Relaxed structures from a DFT study of a Si dangling bond (backed by one Ge, one O and one Si) near the interface of SiO2 on Si0.5Ge0.5(001) strained to Si

They can include metastable forms and reference structures, such as a clean host or a free molecule. Learned potentials proposed many of the starting structures, and made any amorphous part.

A reaction's end (Ge44H6O69Si89, charge +1, net moment 1 μB), relaxed in r2SCAN:
208
Lattice="10.8886 0 0 0 10.8886 0 0.5626 0.159 30.5215" pbc="T T T"
O 2.861 8.143 0.147
O 8.398 2.631 0.267
Si 1.499 1.267 0.621
Si 4.334 4.133 0.637
Si 1.683 7.076 0.593
Si 3.928 9.307 0.639
Si 9.236 3.946 0.696
Si 7.471 7.434 0.708
Si 9.169 9.137 0.736
Si 7.256 1.519 0.762
H 10.127 3.52 1.896
Si 2.808 5.411 1.896
Ge 5.691 2.784 2.026
Si 8.206 5.589 1.974
Ge 0.141 8.23 1.963
Ge 5.615 8.25 1.955
Si 2.829 10.855 2.041
Si 8.278 10.816 2.114
Ge 0.405 2.414 2.367
Ge 4.228 6.764 3.327
Ge 4.246 1.363 3.385
Si 7.003 4.148 3.445
Ge 9.724 6.769 3.408
Si 1.492 9.527 3.45
Si 1.635 4.106 3.484
Si 6.9 9.539 3.501
Ge 9.616 1.211 3.588
Si 8.341 2.78 4.837
Ge 5.573 5.422 4.845
Si 2.894 8.164 4.761
Si 8.325 8.166 4.8
Si 2.954 2.739 4.851
Ge 0.172 5.383 4.865
Ge 5.561 10.88 4.895
Ge 0.167 10.775 4.966
Ge 1.565 1.37 6.25
Ge 6.994 1.394 6.248
Ge 1.583 6.806 6.227
Ge 6.991 6.812 6.236
Si 4.169 9.5 6.237
Si 4.239 4.077 6.281
Si 9.673 4.056 6.273
Si 9.621 9.455 6.296
Si 8.315 5.4 7.636
Ge 5.59 8.2 7.648
Si 2.858 10.842 7.649
Ge 0.17 2.732 7.682
Ge 5.626 2.761 7.685
Si 2.884 5.412 7.66
Ge 0.169 8.153 7.665
Si 8.307 10.857 7.654
Ge 4.203 1.347 9.03
Ge 9.65 1.334 9.082
Si 1.561 4.072 9.069
Si 7.012 4.09 9.087
Ge 4.218 6.798 9.077
Ge 9.665 6.752 9.051
Si 1.529 9.518 9.067
Si 6.961 9.542 9.062
Si 8.313 8.163 10.404
Si 2.905 2.736 10.457
Si 8.327 2.744 10.493
Ge 5.619 5.41 10.49
Ge 11.05 5.371 10.473
Si 2.871 8.199 10.47
Ge 11.042 10.833 10.495
Ge 5.568 10.881 10.464
Si 9.608 9.472 11.829
Ge 1.579 1.351 11.868
Ge 6.927 1.396 11.889
Si 4.235 4.063 11.881
Si 9.682 4.056 11.904
Ge 1.554 6.772 11.861
Ge 7.022 6.811 11.882
Si 4.185 9.563 11.873
Ge 10.969 8.107 13.221
Ge 5.601 8.238 13.216
Si 8.23 10.796 13.183
Ge 11.088 2.718 13.282
Si 2.924 5.404 13.268
Si 8.356 5.409 13.299
Si 2.88 10.881 13.336
Ge 5.574 2.787 13.387
Ge 9.614 1.238 14.51
Ge 4.284 6.84 14.637
Si 1.47 9.434 14.563
Si 1.608 4.069 14.67
Si 6.928 9.534 14.686
Ge 4.186 1.388 14.838
Si 7.033 4.143 14.755
Ge 9.655 6.772 14.775
Si 10.948 10.713 15.867
Si 8.389 2.651 15.972
Si 2.814 8.158 15.973
Ge 11.141 5.377 16.105
Ge 5.831 5.703 16.134
Si 8.281 8.232 16.092
Si 3.038 2.986 16.235
Ge 5.628 10.878 16.192
O 1.097 0.893 16.552
Si 10.092 3.599 17.256
Si 7.33 1.159 17.43
Si 4.249 4.593 17.375
Si 1.844 6.573 17.404
Si 3.983 9.593 17.366
Si 9.456 9.749 17.382
Si 0.817 1.989 17.716
O 2.312 2.64 17.721
Ge 6.958 7.18 17.785
O 3.083 5.627 17.918
O 8.425 10.922 17.922
H 3.064 10.547 18.048
H 9.66 3.989 18.609
O 6.83 2.007 18.732
O 5.034 3.969 18.656
O 1.13 7.203 18.723
O 10.014 8.954 18.706
Si 5.346 8.548 18.898
O 11.223 1.164 19.022
Si 6.348 3.4 19.4
O 7.568 4.476 19.434
O 9.616 6.406 19.474
Si 10.657 7.661 19.455
Si 8.033 6.029 19.663
O 5.939 9.849 19.732
O 4.774 7.518 20.05
Si 10.939 1.223 20.611
O 5.887 3.098 20.902
O 11.063 8.128 20.948
O 9.35 1.173 20.98
O 0.691 2.604 21.12
O 7.757 6.346 21.247
Si 5.648 10.409 21.23
O 0.72 10.773 21.249
O 4.659 0.792 21.3
O 3.281 2.983 21.48
Si 4.73 2.349 21.739
Si 4.575 7.67 21.656
O 7.052 10.893 21.84
O 1.606 4.967 21.866
Si 10.949 9.437 21.89
Si 1.798 3.347 22.021
O 3.048 7.274 22.007
Si 8.608 0.254 22.103
O 4.945 9.199 22.06
O 9.368 9.713 22.141
O 5.53 6.675 22.492
Si 7.032 6.122 22.684
Si 2.329 6.066 22.805
O 7.012 4.561 23.14
O 5.198 2.554 23.281
O 0.793 9.161 23.295
O 8.742 0.976 23.538
O 1.528 2.815 23.523
O 3.466 5.239 23.614
O 1.314 6.664 23.905
O 7.723 6.976 23.88
Si 6.212 3.52 24.099
H 2.01 3.198 24.262
Si 0.675 8.042 24.447
O 10.035 7.749 24.801
Si 8.077 1.212 24.979
O 7.205 2.572 24.951
Si 3.926 5.12 25.145
O 5.364 4.398 25.169
Si 8.586 7.237 25.219
O 7.167 10.809 25.398
O 2.784 4.175 25.817
O 4.012 6.571 25.839
O 1.415 8.563 25.768
O 9.295 1.431 26.022
O 8.708 5.838 26.052
O 7.96 8.388 26.184
O 5.437 8.815 26.194
H 2.855 10.587 26.298
Si 6.868 9.566 26.4
O 0.739 2.697 26.595
Si 4.542 7.66 26.912
Si 2.174 9.432 26.891
Si 10.148 2.247 27.107
Si 2.012 3.556 27.084
O 9.365 3.621 27.493
Si 8.946 5.191 27.509
O 3.271 8.423 27.573
O 3.04 2.593 27.882
O 6.883 10.202 27.903
O 5.22 4.145 27.95
O 1.584 4.781 28.045
O 5.408 6.829 28.019
O 1.096 9.973 27.979
O 5.331 1.47 28.322
O 10.139 6.03 28.266
O 10.369 1.225 28.354
O 7.575 5.307 28.358
Si 4.487 2.824 28.558
Si 5.986 5.432 28.598
Si 6.144 0.238 28.999
Si 0.582 5.533 29.047
Si 11.09 10.82 29.013
O 10.012 9.831 29.717
O 1.415 6.701 29.791
H 7.726 7.312 29.81
O 5.107 10.206 29.84
O 7.258 0.907 29.965
O 4.264 3.154 30.14
O 10.947 4.443 30.144
O 1.142 0.448 30.229
O 5.721 5.36 30.208

A reaction's end (Ge44H6O69Si89, charge +1, net moment 1 μB), relaxed in r2SCAN:
208
Lattice="10.8886 0 0 0 10.8886 0 0.5626 0.159 30.5215" pbc="T T T"
O 8.209 2.73 0.132
O 2.845 8.143 0.138
Si 4.344 4.134 0.627
Si 1.661 7.091 0.593
Si 3.935 9.284 0.62
Si 1.503 1.187 0.658
Si 7.211 1.548 0.725
Si 9.34 3.768 0.73
Si 7.573 7.382 0.729
Si 9.211 9.174 0.78
Ge 10.709 2.268 1.907
Si 2.839 5.46 1.875
Ge 5.662 8.222 1.907
Ge 5.674 2.789 2.04
Si 8.329 5.497 1.981
Ge 0.156 8.24 2.006
Si 2.845 10.809 2.064
Si 8.25 10.856 2.116
H 0.885 3.332 2.611
Ge 4.252 6.798 3.333
Ge 4.224 1.373 3.384
Si 7.01 4.158 3.443
Ge 9.717 6.786 3.433
Si 1.507 9.522 3.484
Si 6.873 9.55 3.486
Si 1.73 4.281 3.569
Ge 9.563 1.209 3.667
Ge 5.578 5.43 4.843
Si 2.902 8.169 4.789
Si 8.311 8.191 4.8
Si 2.933 2.74 4.853
Si 8.302 2.796 4.876
Ge 0.153 5.43 4.912
Ge 5.543 10.891 4.896
Ge 0.17 10.785 4.974
Ge 6.985 6.826 6.239
Ge 1.545 1.386 6.267
Ge 6.973 1.393 6.272
Si 4.233 4.088 6.279
Si 9.664 4.06 6.294
Ge 1.597 6.823 6.267
Si 4.17 9.512 6.256
Si 9.617 9.467 6.3
Si 8.308 5.416 7.646
Ge 0.159 2.741 7.705
Ge 5.606 2.767 7.698
Si 2.888 5.411 7.679
Ge 0.158 8.168 7.681
Ge 5.589 8.208 7.661
Si 2.85 10.855 7.658
Si 8.301 10.861 7.665
Ge 4.189 1.356 9.046
Ge 9.639 1.339 9.097
Si 1.558 4.077 9.085
Si 7.002 4.099 9.09
Ge 4.219 6.805 9.09
Ge 9.66 6.761 9.064
Si 1.521 9.532 9.078
Si 6.959 9.546 9.076
Si 8.309 8.169 10.418
Si 2.896 2.74 10.475
Si 8.316 2.753 10.499
Ge 5.616 5.416 10.501
Ge 11.045 5.378 10.483
Si 2.865 8.207 10.476
Ge 11.035 10.841 10.508
Ge 5.562 10.887 10.471
Si 9.604 9.477 11.841
Ge 1.572 1.356 11.883
Ge 6.919 1.403 11.896
Si 4.231 4.069 11.892
Si 9.675 4.061 11.91
Ge 1.55 6.779 11.869
Ge 7.019 6.815 11.893
Si 4.18 9.568 11.88
Ge 10.966 8.112 13.229
Ge 5.595 8.242 13.222
Si 8.222 10.802 13.189
Ge 11.079 2.724 13.291
Si 2.919 5.411 13.276
Si 8.352 5.413 13.307
Si 2.876 10.884 13.345
Ge 5.568 2.792 13.397
Ge 9.606 1.242 14.516
Ge 4.279 6.845 14.644
Si 1.469 9.436 14.57
Si 1.603 4.073 14.676
Si 6.922 9.538 14.69
Ge 4.181 1.391 14.845
Si 7.029 4.146 14.761
Ge 9.652 6.775 14.78
Si 10.944 10.717 15.868
Si 8.383 2.655 15.98
Si 2.814 8.163 15.982
Ge 11.138 5.382 16.11
Ge 5.827 5.706 16.139
Si 8.277 8.236 16.092
Si 3.033 2.989 16.241
Ge 5.624 10.881 16.197
O 1.094 0.902 16.544
Si 10.088 3.605 17.26
Si 7.325 1.16 17.434
Si 4.245 4.594 17.378
Si 1.843 6.575 17.407
Si 3.982 9.599 17.377
Si 9.453 9.752 17.382
Si 0.809 1.992 17.712
O 2.305 2.642 17.727
Ge 6.957 7.182 17.783
O 3.081 5.629 17.922
O 8.421 10.923 17.923
H 3.062 10.553 18.056
H 9.661 3.989 18.616
O 6.824 2.003 18.736
O 5.029 3.966 18.657
O 1.128 7.206 18.724
O 10.009 8.953 18.702
Si 5.352 8.551 18.901
O 11.202 1.158 19.008
Si 6.344 3.399 19.401
O 7.565 4.474 19.424
Si 10.65 7.657 19.45
O 9.612 6.401 19.462
Si 8.029 6.026 19.656
O 5.956 9.845 19.736
O 4.779 7.519 20.047
Si 10.934 1.22 20.6
O 5.888 3.099 20.904
O 11.05 8.121 20.944
O 9.349 1.181 20.987
O 0.7 2.598 21.095
O 7.757 6.342 21.239
Si 5.659 10.405 21.234
O 0.716 10.768 21.229
O 4.665 0.785 21.295
O 3.286 2.964 21.485
Si 4.737 2.34 21.741
Si 4.579 7.668 21.654
O 1.628 4.962 21.808
Si 10.943 9.437 21.878
O 7.055 10.901 21.852
Si 1.8 3.346 22
O 3.048 7.281 21.998
Si 8.611 0.261 22.113
O 4.957 9.194 22.062
O 9.365 9.718 22.137
O 5.53 6.665 22.485
Si 7.034 6.119 22.679
Si 2.321 6.06 22.769
O 7.018 4.559 23.138
O 5.211 2.542 23.28
O 0.794 9.159 23.276
O 8.752 0.977 23.55
O 1.504 2.844 23.506
O 3.452 5.245 23.599
O 1.259 6.634 23.834
O 7.728 6.982 23.865
Si 6.217 3.517 24.098
H 1.982 3.227 24.248
Si 0.671 8.021 24.407
O 10.032 7.771 24.802
Si 8.084 1.215 24.991
O 7.211 2.576 24.956
Si 3.92 5.126 25.128
O 5.356 4.399 25.153
Si 8.586 7.24 25.209
O 7.168 10.812 25.399
O 1.48 8.498 25.701
O 2.775 4.189 25.801
O 4.017 6.575 25.823
O 9.296 1.429 26.043
O 8.711 5.835 26.028
O 7.947 8.383 26.177
O 5.426 8.819 26.182
H 2.836 10.576 26.272
Si 6.859 9.563 26.391
O 0.735 2.725 26.589
Si 2.161 9.404 26.84
Si 4.532 7.663 26.904
Si 10.152 2.263 27.115
Si 2.009 3.584 27.079
O 9.357 3.632 27.488
Si 8.945 5.204 27.495
O 3.259 8.425 27.562
O 3.038 2.619 27.872
O 5.229 4.151 27.939
O 0.996 9.91 27.851
O 6.865 10.192 27.898
O 1.592 4.817 28.035
O 5.39 6.838 28.02
O 10.14 6.055 28.23
O 5.323 1.474 28.307
O 7.571 5.342 28.333
O 10.406 1.248 28.367
Si 4.487 2.836 28.544
Si 5.987 5.444 28.588
Si 6.109 0.225 28.983
Si 0.564 5.544 29.036
Si 11.174 10.833 28.959
O 1.383 6.713 29.806
H 7.825 7.293 29.825
O 10.132 9.92 29.803
O 5.052 10.199 29.807
O 1.456 0.444 29.968
O 7.207 0.853 29.987
O 4.273 3.16 30.128
O 10.918 4.447 30.1
O 5.727 5.365 30.2

A reaction's end (Ge44H6O69Si89, charge +1, net moment 1 μB), relaxed in r2SCAN:
208
Lattice="10.8886 0 0 0 10.8886 0 0.5626 0.159 30.5215" pbc="T T T"
O 2.905 7.985 0.043
O 8.371 2.633 0.252
Si 3.928 9.174 0.542
Si 4.312 4.144 0.62
Si 1.673 7.016 0.568
Si 1.442 1.313 0.722
Si 7.558 7.384 0.728
Si 7.273 1.515 0.76
Si 9.438 3.758 0.814
Si 9.21 9.164 0.761
Si 2.777 5.381 1.905
Ge 5.64 8.208 1.925
Si 2.604 10.585 1.891
Ge 5.761 2.87 2.001
Si 8.348 5.513 1.967
Ge 0.182 8.228 1.969
Si 8.281 10.827 2.139
Ge 0.12 2.64 2.159
H 3.778 0.603 2.448
Ge 4.219 6.752 3.308
Si 1.522 4.077 3.419
Ge 9.732 6.79 3.435
Si 7.059 4.199 3.473
Si 6.883 9.538 3.481
Ge 9.637 1.265 3.559
Ge 4.485 1.619 3.624
Si 1.477 9.468 3.558
Ge 5.57 5.434 4.844
Si 2.916 8.124 4.805
Si 8.312 8.184 4.801
Si 2.849 2.797 4.867
Si 8.343 2.772 4.856
Ge 0.175 5.396 4.88
Ge 0.134 10.814 4.964
Ge 5.606 10.852 4.962
Ge 6.986 6.821 6.242
Ge 1.548 1.36 6.274
Ge 7.021 1.408 6.299
Si 4.217 4.099 6.281
Si 9.668 4.066 6.282
Ge 1.584 6.789 6.263
Si 4.159 9.495 6.269
Si 9.611 9.473 6.297
Si 8.306 5.404 7.644
Ge 0.162 2.742 7.696
Ge 5.598 2.766 7.688
Si 2.884 5.413 7.696
Ge 0.157 8.16 7.664
Ge 5.596 8.205 7.667
Si 2.848 10.843 7.671
Si 8.319 10.857 7.69
Ge 4.193 1.351 9.046
Ge 9.654 1.344 9.107
Si 1.556 4.069 9.09
Si 6.994 4.094 9.088
Ge 4.22 6.807 9.098
Ge 9.657 6.759 9.056
Si 1.513 9.517 9.079
Si 6.96 9.546 9.085
Si 8.309 8.162 10.419
Si 2.896 2.734 10.477
Si 8.313 2.751 10.498
Ge 5.614 5.413 10.504
Ge 11.04 5.377 10.479
Si 2.862 8.204 10.481
Ge 11.038 10.836 10.514
Ge 5.562 10.886 10.478
Si 9.601 9.473 11.842
Ge 1.574 1.35 11.886
Ge 6.921 1.401 11.9
Si 4.228 4.065 11.892
Si 9.67 4.061 11.909
Ge 1.546 6.774 11.87
Ge 7.018 6.812 11.896
Si 4.176 9.567 11.883
Ge 10.96 8.107 13.231
Ge 5.592 8.24 13.222
Si 8.223 10.798 13.193
Ge 11.074 2.72 13.287
Si 2.914 5.406 13.275
Si 8.349 5.41 13.31
Si 2.874 10.881 13.35
Ge 5.568 2.79 13.396
Ge 9.607 1.239 14.52
Ge 4.274 6.842 14.64
Si 1.46 9.434 14.57
Si 1.595 4.07 14.673
Si 6.92 9.535 14.691
Ge 4.181 1.39 14.843
Si 7.026 4.142 14.763
Ge 9.647 6.771 14.785
Si 10.94 10.713 15.877
Si 8.38 2.65 15.982
Si 2.802 8.157 15.974
Ge 11.13 5.374 16.114
Ge 5.822 5.704 16.134
Si 8.27 8.231 16.097
Si 3.029 2.989 16.232
Ge 5.622 10.88 16.195
O 1.09 0.889 16.565
Si 10.084 3.594 17.268
Si 7.322 1.157 17.437
Si 4.239 4.594 17.37
Si 1.835 6.572 17.407
Si 3.969 9.598 17.358
Si 9.447 9.744 17.388
Si 0.816 1.99 17.725
O 2.309 2.645 17.72
Ge 6.945 7.177 17.784
O 3.073 5.626 17.917
O 8.418 10.919 17.927
H 3.052 10.55 18.045
O 5.023 3.963 18.646
H 9.649 3.981 18.622
O 6.821 2.002 18.737
O 1.12 7.201 18.725
O 10.004 8.95 18.712
Si 5.319 8.536 18.883
O 0.356 1.173 19.044
Si 6.329 3.395 19.401
O 7.548 4.473 19.443
O 9.602 6.393 19.455
Si 10.642 7.649 19.455
Si 8.018 6.025 19.659
O 5.912 9.825 19.73
O 4.716 7.5 20.008
Si 10.912 1.185 20.621
O 9.312 1.098 20.933
O 5.852 3.087 20.896
O 11.038 8.098 20.955
O 0.62 2.558 21.208
O 7.753 6.363 21.238
Si 5.611 10.367 21.235
O 4.653 0.77 21.312
O 0.7 10.738 21.254
O 3.249 2.933 21.474
Si 4.512 7.63 21.616
Si 4.712 2.328 21.746
O 1.541 4.884 21.95
Si 10.938 9.402 21.904
O 7.026 10.804 21.857
O 2.991 7.201 21.957
O 4.866 9.162 22.033
Si 8.579 0.205 22.085
Si 1.786 3.271 22.068
O 9.361 9.68 22.174
O 5.494 6.648 22.43
Si 6.998 6.126 22.661
Si 2.312 6.011 22.821
O 7.004 4.562 23.106
O 5.197 2.55 23.276
O 0.803 9.124 23.297
O 8.72 0.995 23.483
O 1.777 2.707 23.585
O 3.493 5.228 23.591
O 1.327 6.633 23.935
O 7.642 6.992 23.873
H 0.986 2.716 24.128
Si 6.207 3.53 24.081
Si 0.649 8.002 24.446
O 9.994 7.698 24.713
Si 8.082 1.233 24.938
O 7.211 2.59 24.927
Si 3.944 5.141 25.126
O 5.383 4.415 25.158
Si 8.546 7.237 25.19
O 7.191 10.832 25.388
O 4.066 6.629 25.749
O 1.316 8.53 25.801
O 9.344 1.477 25.92
O 2.823 4.271 25.878
O 8.656 5.843 26.028
O 7.973 8.411 26.163
O 5.45 8.861 26.204
H 2.796 10.557 26.203
Si 6.888 9.592 26.394
O 0.734 2.748 26.534
Si 4.545 7.683 26.872
Si 2.138 9.424 26.86
Si 10.143 2.282 27.054
Si 2.013 3.596 27.067
O 9.334 3.634 27.443
Si 8.909 5.202 27.487
O 3.258 8.43 27.522
O 3.01 2.607 27.882
O 5.204 4.135 27.941
O 6.918 10.232 27.897
O 1.551 4.798 28.038
O 5.378 6.831 27.99
O 1.106 9.996 27.975
O 10.103 6.046 28.228
O 10.327 1.23 28.273
O 5.298 1.452 28.313
O 7.542 5.316 28.34
Si 4.465 2.818 28.546
Si 5.955 5.436 28.577
Si 6.128 0.232 28.989
Si 11.412 5.522 29.031
Si 11.118 10.895 28.981
O 1.334 6.693 29.805
H 7.796 7.293 29.827
O 10.088 9.92 29.776
O 5.093 10.153 29.79
O 7.198 0.9 30.001
O 1.212 0.675 30.073
O 4.28 3.138 30.137
O 10.897 4.413 30.081
O 5.678 5.38 30.189

A reaction's end (Ge44H6O69Si89, charge +1, net moment 1 μB), relaxed in r2SCAN:
208
Lattice="10.8886 0 0 0 10.8886 0 0.5626 0.159 30.5215" pbc="T T T"
O 2.853 8.083 0.088
O 8.343 2.653 0.264
Si 4.138 9.002 0.424
Si 4.308 4.122 0.62
Si 1.648 7.035 0.586
Si 1.424 1.352 0.697
Si 7.586 7.336 0.72
Si 9.184 9.152 0.741
Si 7.244 1.531 0.768
Si 9.415 3.769 0.835
H 3.551 10.129 1.406
Si 2.761 5.38 1.89
Ge 5.68 2.81 2.028
Si 8.321 5.488 2
Ge 5.7 8.111 1.967
Ge 0.147 8.239 1.969
Si 8.263 10.826 2.119
Ge 0.106 2.656 2.165
Si 2.622 0.196 2.294
Ge 4.177 6.737 3.323
Si 1.506 4.096 3.433
Ge 9.702 6.804 3.437
Ge 4.239 1.47 3.464
Si 6.992 4.167 3.462
Si 1.439 9.503 3.522
Si 6.86 9.57 3.483
Ge 9.616 1.264 3.552
Si 8.307 2.774 4.843
Si 2.884 8.161 4.785
Si 8.282 8.199 4.801
Si 2.858 2.811 4.861
Ge 0.146 5.412 4.879
Ge 5.543 5.427 4.853
Ge 5.524 10.894 4.907
Ge 0.106 10.823 4.972
Ge 1.56 6.81 6.248
Ge 6.96 6.828 6.236
Ge 1.53 1.387 6.259
Ge 6.968 1.401 6.261
Si 4.185 4.107 6.29
Si 9.64 4.069 6.27
Si 4.145 9.511 6.253
Si 9.579 9.483 6.301
Si 8.284 5.411 7.635
Ge 5.58 2.772 7.678
Ge 11.025 2.751 7.688
Si 2.858 5.434 7.689
Ge 5.57 8.213 7.659
Ge 11.024 8.173 7.661
Si 2.825 10.857 7.654
Si 8.275 10.873 7.673
Ge 4.172 1.359 9.036
Ge 9.637 6.765 9.048
Ge 9.622 1.353 9.092
Si 1.531 4.082 9.08
Si 6.973 4.1 9.08
Ge 4.196 6.82 9.093
Si 1.495 9.533 9.069
Si 6.936 9.553 9.078
Si 8.291 8.172 10.411
Si 2.877 2.746 10.465
Si 8.293 2.76 10.493
Ge 5.594 5.421 10.495
Ge 11.02 5.386 10.476
Si 2.841 8.218 10.475
Ge 11.014 10.848 10.501
Ge 5.54 10.895 10.471
Si 9.586 9.481 11.835
Ge 1.554 1.36 11.875
Ge 6.904 1.408 11.893
Si 4.211 4.073 11.885
Si 9.653 4.068 11.904
Ge 1.529 6.784 11.863
Ge 7.001 6.818 11.887
Si 4.158 9.576 11.879
Ge 10.948 8.117 13.227
Ge 5.578 8.248 13.215
Si 8.21 10.807 13.188
Ge 11.061 2.729 13.282
Si 2.9 5.417 13.269
Si 8.334 5.418 13.304
Si 2.856 10.892 13.343
Ge 5.552 2.797 13.39
Ge 9.597 1.246 14.516
Ge 4.263 6.85 14.636
Si 1.451 9.442 14.569
Si 1.583 4.078 14.667
Si 6.908 9.541 14.686
Ge 4.167 1.396 14.838
Si 7.014 4.148 14.758
Ge 9.636 6.777 14.778
Si 10.93 10.72 15.875
Si 8.371 2.658 15.978
Si 2.799 8.169 15.976
Ge 11.121 5.381 16.11
Ge 5.812 5.711 16.13
Si 8.262 8.238 16.091
Si 3.021 2.998 16.226
Ge 5.611 10.887 16.191
O 1.081 0.89 16.571
Si 10.076 3.599 17.264
Si 7.313 1.163 17.431
Si 4.231 4.601 17.367
Si 1.829 6.58 17.401
Si 3.971 9.605 17.369
Si 9.437 9.75 17.385
Si 0.81 1.997 17.726
O 2.3 2.654 17.715
Ge 6.942 7.181 17.777
O 3.066 5.633 17.915
O 8.41 10.926 17.924
H 3.054 10.556 18.057
O 5.012 3.967 18.645
H 9.645 3.984 18.619
O 6.808 2.004 18.734
O 1.116 7.212 18.719
O 9.995 8.957 18.711
Si 5.332 8.545 18.89
O 0.362 1.189 19.054
Si 6.322 3.399 19.395
O 7.543 4.475 19.428
O 9.601 6.396 19.445
Si 10.637 7.654 19.447
Si 8.018 6.025 19.648
O 5.945 9.822 19.745
O 4.734 7.506 20.017
Si 10.925 1.188 20.631
O 9.325 1.103 20.948
O 5.856 3.097 20.895
O 11.035 8.096 20.95
O 0.636 2.552 21.233
O 7.764 6.346 21.235
Si 5.638 10.368 21.246
O 4.673 0.767 21.308
O 0.709 10.733 21.256
O 3.264 2.924 21.499
Si 4.536 7.632 21.625
Si 4.732 2.323 21.751
Si 10.944 9.396 21.904
O 7.043 10.823 21.885
O 1.562 4.882 21.965
O 3.016 7.2 21.968
O 4.894 9.163 22.047
Si 8.601 0.211 22.105
Si 1.803 3.268 22.089
O 9.37 9.679 22.186
O 5.516 6.647 22.439
Si 7.018 6.113 22.66
Si 2.341 6.007 22.83
O 7.018 4.553 23.117
O 5.232 2.527 23.279
O 0.813 9.11 23.295
O 8.774 0.997 23.506
O 1.793 2.715 23.61
O 3.524 5.217 23.594
O 7.677 6.977 23.868
O 1.37 6.631 23.955
H 1.001 2.724 24.15
Si 6.231 3.512 24.09
Si 0.676 7.996 24.452
O 10.027 7.668 24.731
O 7.247 2.581 24.938
Si 8.115 1.221 24.955
Si 3.969 5.133 25.13
O 5.394 4.381 25.17
Si 8.573 7.211 25.19
O 7.213 10.81 25.356
O 4.12 6.624 25.741
O 1.339 8.545 25.803
O 2.826 4.305 25.895
O 9.346 1.434 25.989
O 8.667 5.816 26.029
O 7.996 8.39 26.155
O 5.477 8.861 26.229
H 2.828 10.556 26.246
Si 6.924 9.582 26.377
O 0.742 2.753 26.517
Si 4.574 7.671 26.877
Si 2.163 9.414 26.88
Si 10.175 2.267 27.086
Si 2.021 3.595 27.067
O 9.357 3.616 27.469
Si 8.927 5.185 27.492
O 3.279 8.404 27.528
O 3.023 2.589 27.854
O 5.223 4.118 27.94
O 6.988 10.256 27.865
O 5.395 6.821 28.007
O 1.135 9.971 28.008
O 1.556 4.763 28.078
O 10.122 6.044 28.214
O 10.436 1.25 28.328
O 5.298 1.433 28.306
O 7.558 5.301 28.345
Si 4.469 2.805 28.536
Si 5.971 5.417 28.583
Si 6.176 0.235 28.95
Si 11.419 5.526 29.044
Si 11.138 10.85 29.023
O 10.04 9.886 29.738
O 5.157 10.088 29.715
O 1.354 6.708 29.792
H 7.766 7.27 29.829
O 7.205 0.906 29.99
O 4.263 3.13 30.122
O 10.873 4.455 30.114
O 1.206 0.485 30.223
O 5.68 5.364 30.191
